Relaxed surfaces of B5Ti2Rh5 (P3m1)

Miller indices refer to the conventional cell with roughly a = 3.1 Å, c = 16.0 Å. A slab's termination, or an adsorbate's site, needn't be the most stable one. Unless it was free, the lattice is the bulk crystal's, which may come from another functional.

A (0001) slab (5 B, 5 Rh and 2 Ti atoms), relaxed in r2SCAN with the first 6 atoms held:
12
Lattice="3.022 0 0 -1.511 2.6172 0 0 0 29.3106" pbc="T T F"
Rh 1.511 0.872 6.095
B 0 0 7.216
Rh 0 1.745 8.492
Ti 0 0 10.595
B 1.511 0.872 12.178
B 0 1.745 12.178
Ti 0 0 13.762
Rh 0 1.745 15.901
B 0 0 17.055
Rh 1.511 0.872 18.321
B 0 0 19.677
Rh 0 1.745 20.706

A (0001) slab with H2O added as an adsorbate (20 B, 2 H, 1 O, 20 Rh and 8 Ti atoms), relaxed in r2SCAN with the first 24 atoms held:
51
Lattice="6.0441 0 0 -3.022 5.2343 0 0 0 29.3106" pbc="T T F"
Rh 1.511 0.872 6.095
Rh 4.533 0.872 6.095
Rh 0 3.49 6.095
Rh 3.022 3.49 6.095
B 0 0 7.216
B 3.022 0 7.216
B -1.511 2.617 7.216
B 1.511 2.617 7.216
Rh 0 1.745 8.492
Rh 3.022 1.745 8.492
Rh -1.511 4.362 8.492
Rh 1.511 4.362 8.492
Ti 0 0 10.595
Ti 3.022 0 10.595
Ti -1.511 2.617 10.595
Ti 1.511 2.617 10.595
B 1.511 0.872 12.178
B 4.533 0.872 12.178
B 0 1.745 12.178
B 3.022 1.745 12.178
B 0 3.49 12.178
B 3.022 3.49 12.178
B -1.511 4.362 12.178
B 1.511 4.362 12.178
Ti 0 0 13.762
Ti 3.022 0.002 13.763
Ti 1.513 2.616 13.763
Ti 4.532 2.616 13.763
Rh 0 1.74 15.904
Rh 3.025 1.746 15.892
Rh -1.515 4.365 15.904
Rh 1.516 4.365 15.908
B 3.023 0 17.04
B -1.507 2.62 17.041
B 1.512 2.618 17.04
B 0 0 17.069
Rh 1.523 0.88 18.311
Rh 4.523 0.884 18.321
Rh 0.002 3.491 18.311
Rh 3.027 3.476 18.32
B 0.006 0.004 19.661
B 3.03 0.011 19.663
B -1.509 2.619 19.676
B 1.524 2.619 19.664
Rh 0.014 1.756 20.681
Rh -1.496 4.371 20.679
Rh 1.512 4.363 20.682
Rh 3.032 1.752 20.766
O 2.708 1.583 23.039
H 2.479 0.642 23.077
H 1.858 2.045 23.101

A (0001) slab with H2O added as an adsorbate (20 B, 2 H, 1 O, 20 Rh and 8 Ti atoms), relaxed in r2SCAN with the first 24 atoms held:
51
Lattice="6.0441 0 0 -3.022 5.2343 0 0 0 29.3106" pbc="T T F"
Rh 0 1.745 6.115
Rh 3.022 1.745 6.115
Rh -1.511 4.362 6.115
Rh 1.511 4.362 6.115
B 0 0 7.145
B 3.022 0 7.145
B -1.511 2.617 7.145
B 1.511 2.617 7.145
Rh 1.511 0.872 8.498
Rh 4.533 0.872 8.498
Rh 0 3.49 8.498
Rh 3.022 3.49 8.498
B 0 0 9.772
B 3.022 0 9.772
B -1.511 2.617 9.772
B 1.511 2.617 9.772
Rh 0 1.745 10.907
Rh 3.022 1.745 10.907
Rh -1.511 4.362 10.907
Rh 1.511 4.362 10.907
Ti 0 0 13.051
Ti 3.022 0 13.051
Ti -1.511 2.617 13.051
Ti 1.511 2.617 13.051
B 1.511 0.872 14.635
B 4.533 0.873 14.636
B 0 1.745 14.631
B 3.022 1.745 14.632
B 0 3.489 14.636
B 3.023 3.489 14.636
B -1.511 4.362 14.632
B 1.511 4.362 14.633
Ti 0 0.001 16.223
Ti 3.023 0 16.224
Ti -1.51 2.617 16.222
Ti 1.511 2.617 16.224
Rh 0.014 1.737 18.32
Rh 3.007 1.732 18.331
Rh -1.506 4.382 18.33
Rh 1.513 4.362 18.328
B 3.026 0.001 19.615
B -1.505 2.614 19.588
B 1.52 2.609 19.604
B -3.008 5.232 19.605
Rh 4.552 0.864 20.71
Rh 0.016 3.478 20.707
Rh 3.029 3.488 20.714
Rh 1.53 0.863 20.778
H 0.318 0.57 23.133
O 1.159 1.048 23.092
H 0.907 1.983 23.108

A (0001) slab with NH3 added as an adsorbate (20 B, 3 H, 1 N, 20 Rh and 8 Ti atoms), relaxed in r2SCAN with the first 24 atoms held:
52
Lattice="6.0441 0 0 -3.022 5.2343 0 0 0 29.3106" pbc="T T F"
Rh 1.511 0.872 6.095
Rh 4.533 0.872 6.095
Rh 0 3.49 6.095
Rh 3.022 3.49 6.095
B 0 0 7.216
B 3.022 0 7.216
B -1.511 2.617 7.216
B 1.511 2.617 7.216
Rh 0 1.745 8.492
Rh 3.022 1.745 8.492
Rh -1.511 4.362 8.492
Rh 1.511 4.362 8.492
Ti 0 0 10.595
Ti 3.022 0 10.595
Ti -1.511 2.617 10.595
Ti 1.511 2.617 10.595
B 1.511 0.872 12.178
B 4.533 0.872 12.178
B 0 1.745 12.178
B 3.022 1.745 12.178
B 0 3.49 12.178
B 3.022 3.49 12.178
B -1.511 4.362 12.178
B 1.511 4.362 12.178
Ti -1.511 2.619 13.763
Ti 1.511 2.617 13.763
Ti -3.021 5.233 13.763
Ti -0.002 5.233 13.763
Rh 0.006 1.748 15.908
Rh 3.016 1.748 15.908
Rh -1.511 4.362 15.884
Rh 1.511 4.355 15.908
B 0 0 17.034
B 3.022 0 17.034
B -1.511 2.617 17.034
B 1.511 2.617 17.066
Rh 1.511 0.853 18.316
Rh 4.533 0.872 18.313
Rh -0.017 3.499 18.316
Rh 3.039 3.499 18.316
B 3.023 0.001 19.659
B 6.043 0.001 19.659
B 1.511 2.617 19.667
B 4.533 2.616 19.659
Rh -0.004 1.742 20.682
Rh 3.026 1.742 20.682
Rh 1.511 4.367 20.682
Rh -1.511 4.362 20.764
N -1.511 4.362 22.921
H 1.545 0.085 23.253
H -0.699 3.854 23.253
H 3.687 3.913 23.253

A (0001) slab with NH3 added as an adsorbate (20 B, 3 H, 1 N, 20 Rh and 8 Ti atoms), relaxed in r2SCAN with the first 24 atoms held:
52
Lattice="6.0441 0 0 -3.022 5.2343 0 0 0 29.3106" pbc="T T F"
Rh 0 1.745 6.115
Rh 3.022 1.745 6.115
Rh -1.511 4.362 6.115
Rh 1.511 4.362 6.115
B 0 0 7.145
B 3.022 0 7.145
B -1.511 2.617 7.145
B 1.511 2.617 7.145
Rh 1.511 0.872 8.498
Rh 4.533 0.872 8.498
Rh 0 3.49 8.498
Rh 3.022 3.49 8.498
B 0 0 9.772
B 3.022 0 9.772
B -1.511 2.617 9.772
B 1.511 2.617 9.772
Rh 0 1.745 10.907
Rh 3.022 1.745 10.907
Rh -1.511 4.362 10.907
Rh 1.511 4.362 10.907
Ti 0 0 13.051
Ti 3.022 0 13.051
Ti -1.511 2.617 13.051
Ti 1.511 2.617 13.051
B 1.511 0.872 14.633
B 4.533 0.873 14.635
B 0 1.745 14.631
B 3.022 1.745 14.631
B 0 3.489 14.635
B 3.022 3.489 14.635
B -1.511 4.362 14.631
B 1.511 4.362 14.634
Ti 0.002 0.001 16.222
Ti 3.02 0.001 16.222
Ti -1.511 2.617 16.214
Ti 1.511 2.614 16.222
Rh 0.02 1.733 18.333
Rh 3.002 1.733 18.333
Rh -1.511 4.385 18.333
Rh 1.511 4.362 18.326
B -1.511 2.617 19.589
B 1.511 2.632 19.592
B 0.013 5.227 19.592
B 3.009 5.227 19.592
Rh 4.533 0.87 20.707
Rh 0.002 3.491 20.707
Rh 3.02 3.491 20.707
Rh 1.511 0.872 20.754
N 1.511 0.872 22.913
H 0.681 1.352 23.241
H 2.341 1.352 23.241
H -1.511 5.148 23.241
